Relaxed structures: P63/mmc Cr2AlC(0001) on F-43m ZnS(111)A

7 cells of Cr2AlC(0001) on 4 of ZnS(111)A, with [1-540] along [10-1]; the film is strained by +1.6% and +1.6% in the plane and −1.4% along its normal. The learned potential PET-MAD placed the film on the substrate, for up to three pairs of terminations. DFT then relaxed up to 6 Å on each side of the interface, with the rest of the substrate held and the rest of the film rigid, and the same atoms of each slab alone.

The strained slab of P63/mmc Cr2AlC(0001) alone (14 Al, 14 C and 28 Cr atoms), relaxed in r2SCAN+rVV10:
56
Lattice="7.595 0 0 -3.7975 6.5775 0 0 0 24" pbc="T T F"
Cr 0.781 0.269 6.788
Cr 3.493 1.209 6.788
Cr 6.206 2.148 6.788
Cr 1.324 3.087 6.788
Cr 4.036 4.027 6.788
Cr -0.847 4.967 6.788
Cr 1.866 5.907 6.788
C 5.12 0.895 7.775
C 0.238 1.835 7.775
C 2.95 2.774 7.775
C -1.932 3.714 7.775
C 0.78 4.653 7.774
C 3.493 5.593 7.775
C -1.39 6.533 7.775
Cr 6.747 0.582 8.848
Cr 1.864 1.521 8.849
Cr 4.577 2.461 8.849
Cr -0.306 3.4 8.849
Cr 2.407 4.34 8.849
Cr -2.476 5.28 8.849
Cr 0.237 6.219 8.848
Al 0.781 0.268 10.918
Al 3.493 1.207 10.918
Al 6.206 2.147 10.918
Al 1.323 3.087 10.918
Al 4.036 4.026 10.918
Al -0.847 4.966 10.918
Al 1.866 5.906 10.918
Cr 6.747 0.581 12.983
Cr 1.865 1.52 12.983
Cr 4.577 2.46 12.983
Cr -0.305 3.399 12.983
Cr 2.407 4.339 12.983
Cr -2.475 5.279 12.983
Cr 0.237 6.218 12.983
C 5.118 0.895 14.047
C 0.236 1.834 14.047
C 2.948 2.774 14.047
C -1.934 3.713 14.047
C 0.778 4.653 14.047
C 3.491 5.593 14.047
C -1.392 6.532 14.047
Cr 0.779 0.267 15.085
Cr 3.491 1.207 15.085
Cr 6.204 2.147 15.085
Cr 1.321 3.086 15.085
Cr 4.034 4.026 15.085
Cr -0.849 4.966 15.085
Cr 1.864 5.905 15.085
Al 6.75 0.583 17.237
Al 1.868 1.522 17.237
Al 4.58 2.462 17.237
Al -0.302 3.401 17.237
Al 2.41 4.341 17.237
Al -2.472 5.281 17.237
Al 0.24 6.22 17.237

The interface (14 Al, 14 C, 28 Cr, 32 S and 32 Zn atoms), relaxed in r2SCAN+rVV10:
120
Lattice="7.595 0 0 -3.7975 6.5775 0 0 0 50.4" pbc="T T F"
S 1.9 1.062 7.272
S -0.032 4.409 7.274
S 3.834 4.409 7.273
Zn -1.897 5.488 8.147
Zn 0.385 2.419 8.206
Zn 3.415 2.419 8.204
Zn 1.9 5.043 8.204
S -0.017 2.185 10.47
S 3.81 2.186 10.468
S -1.898 5.483 10.492
S 1.898 5.5 10.469
Zn -1.901 3.311 11.248
Zn -3.78 6.568 11.249
Zn -0.018 6.57 11.248
Zn 1.896 3.291 11.26
S 0 0 13.577
S 3.798 0 13.577
S -1.899 3.289 13.577
S 1.899 3.289 13.577
Zn 1.899 1.096 14.352
Zn 5.696 1.096 14.352
Zn 0 4.385 14.352
Zn 3.797 4.385 14.352
S 1.899 1.096 16.678
S 5.696 1.096 16.678
S 0 4.385 16.678
S 3.797 4.385 16.678
Zn 0 2.192 17.453
Zn 3.797 2.192 17.453
Zn -1.899 5.481 17.453
Zn 1.899 5.481 17.453
S 0 2.192 19.779
S 3.797 2.192 19.779
S -1.899 5.481 19.779
S 1.899 5.481 19.779
Zn 0 0 20.554
Zn 3.798 0 20.554
Zn -1.899 3.289 20.554
Zn 1.899 3.289 20.554
S 0 0 22.879
S 3.798 0 22.879
S -1.899 3.289 22.879
S 1.899 3.289 22.879
Zn 1.899 1.096 23.654
Zn 5.696 1.096 23.654
Zn 0 4.385 23.654
Zn 3.797 4.385 23.654
S 1.895 1.131 25.994
S 5.667 1.104 25.951
S 0.014 4.422 25.99
S 3.806 4.463 25.989
Zn -0.047 2.212 26.702
Zn 3.81 2.26 26.712
Zn -1.87 5.515 26.82
Zn 1.899 5.528 26.795
S -0.212 2.212 28.995
S 3.889 2.35 29
S -1.825 5.529 29.14
S 1.883 5.545 29.213
Zn 1.79 3.275 29.512
Zn 0.02 0.005 30.053
Zn 3.848 0.175 30.084
Zn -1.904 3.421 30.192
S 1.859 1.438 31.079
Cr 1.873 5.834 32.489
Cr 0.803 0.241 32.648
Cr 3.412 1.102 32.637
Cr 6.206 2.094 32.592
Cr 4.086 3.922 32.595
Cr -0.878 4.841 32.572
Cr 1.364 2.909 32.661
C 5.13 0.795 33.529
C 0.787 4.569 33.505
C 3.482 5.494 33.542
C -1.927 3.617 33.63
C 0.226 1.744 33.687
C 2.967 2.692 33.674
C -1.385 6.419 33.664
Cr 6.72 0.462 34.646
Cr 2.396 4.282 34.637
Cr 0.271 6.106 34.63
Cr 4.587 2.346 34.658
Cr -0.292 3.332 34.66
Cr -2.488 5.186 34.657
Cr 1.871 1.426 34.765
Al 0.758 0.159 36.745
Al 3.524 1.098 36.743
Al 6.218 2.057 36.733
Al 1.325 3.024 36.745
Al 4.03 3.926 36.731
Al -0.846 4.887 36.734
Al 1.864 5.812 36.737
Cr 6.749 0.489 38.8
Cr 1.866 1.429 38.8
Cr 4.579 2.369 38.8
Cr -0.304 3.308 38.8
Cr 2.409 4.248 38.8
Cr -2.474 5.187 38.8
Cr 0.239 6.127 38.8
C 5.12 0.803 39.865
C 0.237 1.743 39.865
C 2.95 2.683 39.865
C -1.933 3.622 39.865
C 0.78 4.562 39.865
C 3.492 5.502 39.865
C -1.39 6.441 39.865
Cr 0.78 0.176 40.903
Cr 3.493 1.116 40.903
Cr 6.205 2.056 40.903
Cr 1.323 2.995 40.903
Cr 4.035 3.935 40.903
Cr -0.847 4.874 40.903
Cr 1.866 5.814 40.903
Al 6.752 0.491 43.055
Al 1.869 1.431 43.055
Al 4.582 2.371 43.055
Al -0.301 3.31 43.055
Al 2.412 4.25 43.055
Al -2.471 5.19 43.055
Al 0.242 6.129 43.055

The interface (14 Al, 14 C, 28 Cr, 32 S and 32 Zn atoms), relaxed in r2SCAN+rVV10:
120
Lattice="7.595 0 0 -3.7975 6.5775 0 0 0 50.4" pbc="T T F"
S 1.9 1.062 7.333
S -0.032 4.409 7.335
S 3.834 4.409 7.334
Zn -1.897 5.488 8.208
Zn 0.385 2.419 8.267
Zn 3.415 2.419 8.265
Zn 1.9 5.043 8.265
S -0.017 2.185 10.531
S 3.81 2.186 10.529
S 1.898 5.5 10.53
S -1.898 5.483 10.553
Zn -1.901 3.311 11.309
Zn 1.896 3.291 11.321
Zn -3.78 6.568 11.31
Zn -0.018 6.57 11.309
S 0 0 13.638
S 3.798 0 13.638
S -1.899 3.289 13.638
S 1.899 3.289 13.638
Zn 1.899 1.096 14.413
Zn 5.696 1.096 14.413
Zn 0 4.385 14.413
Zn 3.797 4.385 14.413
S 1.899 1.096 16.739
S 5.696 1.096 16.739
S 0 4.385 16.739
S 3.797 4.385 16.739
Zn 0 2.192 17.514
Zn 3.797 2.192 17.514
Zn -1.899 5.481 17.514
Zn 1.899 5.481 17.514
S 0 2.192 19.84
S 3.797 2.192 19.84
S -1.899 5.481 19.84
S 1.899 5.481 19.84
Zn 0 0 20.615
Zn 3.798 0 20.615
Zn -1.899 3.289 20.615
Zn 1.899 3.289 20.615
S 0 0 22.94
S 3.798 0 22.94
S -1.899 3.289 22.94
S 1.899 3.289 22.94
Zn 1.899 1.096 23.715
Zn 5.696 1.096 23.715
Zn 0 4.385 23.715
Zn 3.797 4.385 23.715
S 5.697 1.097 25.985
S 1.906 1.088 26.059
S -0.011 4.385 26.059
S 3.803 4.396 26.059
Zn -0.029 2.167 26.79
Zn 3.836 2.181 26.789
Zn 1.891 5.521 26.789
Zn -1.898 5.482 26.917
S -0.082 2.121 29.111
S 3.905 2.158 29.109
S 1.879 5.593 29.11
Zn 1.9 3.291 29.176
S -1.898 5.483 29.259
Zn 3.775 0.014 30.208
Zn -1.876 3.305 30.208
Zn 3.8 6.553 30.208
S 1.902 3.292 31.479
Al 3.107 0.11 32.839
Al 5.7 1.1 32.847
Al -1.456 3.84 32.839
Al 4.056 5.927 32.839
Al 0.827 2.022 33.037
Al 3.542 2.995 33.036
Al 1.34 4.86 33.037
Cr 1.383 0.468 34.915
Cr 4.075 1.415 34.919
Cr -0.81 2.348 34.919
Cr 4.606 4.254 34.915
Cr -0.285 5.153 34.915
Cr 2.44 6.113 34.919
Cr 1.902 3.292 35.04
C -0.264 0.786 35.971
C 2.454 1.72 36.004
C 5.155 2.669 35.971
C 0.264 3.6 36.004
C 2.987 4.554 36.004
C -1.896 5.484 35.973
C 0.814 6.42 35.971
Cr 2.992 0.153 37.024
Cr 5.7 1.098 37.018
Cr 0.809 2.02 37.048
Cr 3.551 2.98 37.048
Cr -1.36 3.917 37.024
Cr 1.347 4.874 37.047
Cr 4.075 5.803 37.024
Al 1.359 0.472 39.098
Al 4.072 1.412 39.098
Al -0.811 2.352 39.098
Al 1.902 3.291 39.098
Al 4.614 4.231 39.098
Al -0.268 5.17 39.098
Al 2.444 6.11 39.098
Cr 2.989 0.163 41.18
Cr 5.701 1.102 41.18
Cr 0.819 2.042 41.18
Cr 3.531 2.982 41.18
Cr -1.351 3.921 41.18
Cr 1.361 4.861 41.18
Cr 4.074 5.8 41.18
C -0.269 0.788 42.259
C 2.444 1.728 42.259
C 5.156 2.668 42.259
C 0.274 3.607 42.259
C 2.986 4.547 42.259
C -1.896 5.486 42.259
C 0.816 6.426 42.259
Cr 1.359 0.473 43.236
Cr 4.071 1.413 43.236
Cr -0.811 2.353 43.236
Cr 1.901 3.292 43.236
Cr 4.614 4.232 43.236
Cr -0.269 5.171 43.236
Cr 2.444 6.111 43.236

The strained slab of P63/mmc Cr2AlC(0001) alone (14 Al, 14 C and 28 Cr atoms), relaxed in r2SCAN+rVV10:
56
Lattice="7.595 0 0 -3.7975 6.5775 0 0 0 24" pbc="T T F"
Al 2.994 0.161 6.875
Al 5.703 1.097 6.876
Al 0.824 2.039 6.879
Al 3.529 2.984 6.879
Al -1.356 3.915 6.879
Al 1.36 4.859 6.878
Al 4.079 5.797 6.88
Cr 1.362 0.471 8.93
Cr 4.073 1.412 8.93
Cr -0.809 2.35 8.929
Cr 1.903 3.291 8.933
Cr 4.616 4.23 8.933
Cr -0.267 5.169 8.93
Cr 2.446 6.108 8.931
C -0.266 0.784 9.983
C 2.447 1.724 9.984
C 5.159 2.664 9.984
C 0.276 3.603 9.984
C 2.989 4.543 9.986
C -1.893 5.483 9.985
C 0.819 6.423 9.983
Cr 2.99 0.158 11.031
Cr 5.702 1.097 11.031
Cr 0.82 2.036 11.032
Cr 3.532 2.976 11.033
Cr -1.349 3.916 11.032
Cr 1.362 4.856 11.032
Cr 4.075 5.796 11.033
Al 1.361 0.471 13.099
Al 4.074 1.41 13.099
Al -0.809 2.35 13.099
Al 1.904 3.29 13.099
Al 4.616 4.229 13.099
Al -0.266 5.169 13.099
Al 2.446 6.109 13.099
Cr 2.991 0.161 15.181
Cr 5.703 1.101 15.181
Cr 0.821 2.04 15.181
Cr 3.533 2.98 15.181
Cr -1.349 3.92 15.181
Cr 1.363 4.859 15.181
Cr 4.076 5.799 15.181
C -0.267 0.787 16.26
C 2.446 1.726 16.26
C 5.158 2.666 16.26
C 0.275 3.606 16.26
C 2.988 4.545 16.26
C -1.894 5.485 16.26
C 0.818 6.425 16.26
Cr 1.361 0.472 17.237
Cr 4.073 1.411 17.237
Cr -0.809 2.351 17.237
Cr 1.903 3.291 17.237
Cr 4.616 4.23 17.237
Cr -0.267 5.17 17.237
Cr 2.446 6.11 17.237
